Relaxed crystal structures

YWB4 (Pbam), relaxed in r2SCAN:
{"group": "Pbam", "cell": {"a": 6.03, "b": 11.653, "c": 3.62}, "sites": [["Y", "4g", 0.1272, 0.1494, 0], ["W", "4g", 0.1297, 0.4161, 0], ["B", "4h", 0.286, 0.3139, 0.5], ["B", "4h", 0.3659, 0.4681, 0.5], ["B", "4h", 0.3864, 0.0472, 0.5], ["B", "4h", 0.476, 0.193, 0.5]]}

MgW2CN2 (P63/mmc), relaxed in r2SCAN:
{"group": "P6_3/mmc", "cell": {"a": 2.914, "c": 16.203}, "sites": [["Mg", "2a", 0, 0, 0], ["W", "4f", "1/3", "2/3", 0.1635], ["C", "2d", "1/3", "2/3", 0.75], ["N", "4f", "1/3", "2/3", 0.5829]]}

Al2W3N6 (P63/mcm), relaxed in r2SCAN:
{"group": "P6_3/mcm", "cell": {"a": 4.937, "c": 10.129}, "sites": [["Al", "4d", "1/3", "2/3", 0], ["W", "6g", 0.325, 0, 0.25], ["N", "12k", 0.6483, 0, 0.1201]]}

ScWCN (P63mc), relaxed in r2SCAN:
{"group": "P6_3mc", "cell": {"a": 3.034, "c": 10.681}, "sites": [["Sc", "2a", 0, 0, 0], ["W", "2b", "1/3", "2/3", 0.2471], ["C", "2b", "1/3", "2/3", 0.6291], ["N", "2b", "1/3", "2/3", 0.8696]]}

HfW2N4 (Pbcn), relaxed in r2SCAN:
{"group": "Pbcn", "cell": {"a": 10.858, "b": 5.765, "c": 5.021}, "sites": [["Hf", "4c", 0, 0.1776, 0.25], ["W", "8d", 0.2503, 0.1255, 0.5895], ["N", "8d", 0.128, 0.1187, 0.9237], ["N", "8d", 0.1352, 0.6222, 0.9236]]}

MgAlTaWN4 (Pmn21), relaxed in r2SCAN:
{"group": "Pmn2_1", "cell": {"a": 2.917, "b": 5.063, "c": 10.319}, "sites": [["Al", "2a", 0, 0.7479, 0], ["Mg", "2a", 0, 0.7491, 0.5011], ["W", "2a", 0, 0.0857, 0.2479], ["Ta", "2a", 0, 0.4111, 0.753], ["N", "2a", 0, 0.4312, 0.121], ["N", "2a", 0, 0.0646, 0.8789], ["N", "2a", 0, 0.4017, 0.3854], ["N", "2a", 0, 0.0903, 0.6172]]}

MgWN2 (P21/m), relaxed in r2SCAN:
{"group": "P2_1/m", "cell": {"a": 5.164, "b": 2.966, "c": 5.567, "beta": 110.49}, "sites": [["W", "2e", 0.2109, 0.25, -0.0022], ["Mg", "2e", 0.7389, 0.25, 0.4838], ["N", "2e", -0.0018, 0.25, 0.2648], ["N", "2e", 0.5121, 0.25, 0.7791]]}
